Relaxed structures: Nb(110) on Sr-ended SrZrO3(010) (orthorhombic perovskite structure)

The metal film is strained to fit the substrate, and the learned potential PET-MAD placed it. DFT then relaxed the substrate's upper half and the film's two nearest planes, with the rest of the film rigid.

The substrate's slab alone (24 O, 8 Sr and 8 Zr atoms), relaxed in r2SCAN+rVV10:
40
Lattice="5.7761 5.8243 0 -5.7761 5.8243 0 0 0 27.0972" pbc="T T F"
O 1.296 4.221 5.501
O -4.184 7.133 5.5
O 1.592 7.133 5.5
O 1.295 10.045 5.501
Zr 2.826 2.943 5.811
Zr -5.714 5.855 5.811
Zr 0.062 5.855 5.811
Zr 2.826 8.767 5.811
O -1.344 1.547 6.087
O -1.545 4.459 6.087
O 4.231 4.459 6.087
O -1.344 7.371 6.087
O 2.453 2.802 7.75
Sr -0.039 3.093 7.75
O -5.341 5.714 7.75
O 0.435 5.714 7.75
Sr -2.849 6.005 7.75
Sr 2.927 6.005 7.75
O 2.453 8.626 7.75
Sr -0.039 8.917 7.75
O -1.167 1.727 9.578
O -1.716 4.639 9.578
O 4.06 4.639 9.578
O -1.167 7.551 9.578
Zr 0.02 5.793 9.86
Zr -2.905 8.706 9.86
Zr 2.871 8.706 9.86
Zr 0.02 11.617 9.86
O 1.153 4.065 10.102
O -4.036 6.976 10.101
O 1.74 6.976 10.101
O 1.153 9.889 10.102
Sr -0.121 2.667 11.698
Sr -2.765 5.579 11.699
Sr 3.012 5.579 11.699
Sr -0.121 8.491 11.698
O -2.522 3.07 11.855
O -0.36 5.982 11.855
O 5.417 5.982 11.855
O -2.523 8.894 11.855

The strained film alone (36 Nb atoms), relaxed in r2SCAN+rVV10:
36
Lattice="5.7761 5.8243 0 -5.7761 5.8243 0 0 0 27.0972" pbc="T T F"
Nb 0.384 0.97 14.05
Nb -1.541 2.911 14.05
Nb 1.668 3.558 14.05
Nb -3.467 4.853 14.05
Nb -0.258 5.5 14.05
Nb 2.951 6.147 14.05
Nb -2.183 7.441 14.05
Nb 1.026 8.088 14.05
Nb -0.9 10.03 14.05
Nb 0.058 3.232 16.344
Nb 3.267 3.879 16.344
Nb -1.867 5.173 16.344
Nb 1.342 5.821 16.344
Nb 4.55 6.468 16.344
Nb -3.793 7.115 16.344
Nb -0.584 7.762 16.344
Nb 2.625 8.409 16.344
Nb 0.7 10.351 16.344
Nb 0.376 0.965 18.72
Nb -1.55 2.907 18.72
Nb 1.659 3.554 18.72
Nb -3.475 4.848 18.72
Nb -0.266 5.495 18.72
Nb 2.943 6.142 18.72
Nb -2.191 7.437 18.72
Nb 1.018 8.084 18.72
Nb -0.908 10.025 18.72
Nb 0.055 3.23 21.05
Nb 3.264 3.877 21.05
Nb -1.871 5.172 21.05
Nb 1.338 5.819 21.05
Nb 4.547 6.466 21.05
Nb -3.796 7.113 21.05
Nb -0.587 7.76 21.05
Nb 2.622 8.407 21.05
Nb 0.697 10.349 21.05
